Relaxed crystal structures

Mn2AlB4 (Immm), relaxed in r2SCAN:
{"group": "Immm", "cell": {"a": 2.973, "b": 3.11, "c": 12.701}, "sites": [["Al", "2a", 0, 0, 0], ["Mn", "4j", 0.5, 0, 0.1858], ["B", "4i", 0, 0, 0.432], ["B", "4j", 0.5, 0, 0.3572]]}

NbMn2B4 (Immm), relaxed in r2SCAN:
{"group": "Immm", "cell": {"a": 3.027, "b": 3.166, "c": 12.95}, "sites": [["Nb", "2a", 0, 0, 0], ["Mn", "4j", 0.5, 0, 0.1878], ["B", "4i", 0, 0, 0.4285], ["B", "4j", 0.5, 0, 0.3548]]}
